Relaxed structures: Immm V3B4(112) on R-3m Bi2Se3(0001)

1 cell of V3B4(112) on 2 of Bi2Se3(0001), with [1-10] along [1-210]; the film is strained by +4.0% and −2.1% in the plane and −0.3% along its normal. The learned potential PET-MAD placed the film on the substrate, for up to three pairs of terminations. DFT then relaxed up to 6 Å on each side of the interface, with the rest of the substrate held and the rest of the film rigid, and the same atoms of each slab alone.

The strained slab of Immm V3B4(112) alone (24 B and 18 V atoms), relaxed in r2SCAN+rVV10:
42
Lattice="4.1476 0 0 0 7.1838 0 0 0 24" pbc="T T F"
B 3.075 3.881 6.589
B 4.091 6.883 6.76
V 1.038 3.26 6.866
B 4.14 5.188 6.993
V 2.061 6.011 7.088
B 1.033 0.925 7.218
V 3.107 1.669 7.251
B 0.97 4.654 8.528
B 2.019 0.395 8.677
V 3.057 3.946 8.779
V 4.098 6.727 9.021
V 0.981 2.325 9.215
B 2.013 5.884 9.249
B 3.048 1.632 9.432
B 3.027 5.317 10.558
B 4.065 1.074 10.734
V 0.957 4.631 10.767
V 1.993 0.222 10.993
V 3.023 3.011 11.236
B 4.062 6.562 11.256
B 0.945 2.327 11.449
B 0.933 5.987 12.55
B 1.963 1.753 12.742
V 3.002 5.303 12.764
V 4.034 0.903 12.988
V 0.914 3.69 13.226
B 1.952 0.058 13.26
B 2.985 3.003 13.437
B 2.967 6.678 14.558
B 3.996 2.431 14.732
V 0.89 5.981 14.781
V 1.918 1.588 14.968
V 2.953 4.371 15.212
B 3.993 0.736 15.28
B 0.888 3.661 15.452
B 0.838 0.219 16.707
V 2.901 6.655 16.731
V 3.931 2.282 16.882
B 1.867 3.118 16.939
V 0.815 5.036 17.136
B 1.926 1.43 17.233
B 2.933 4.416 17.402
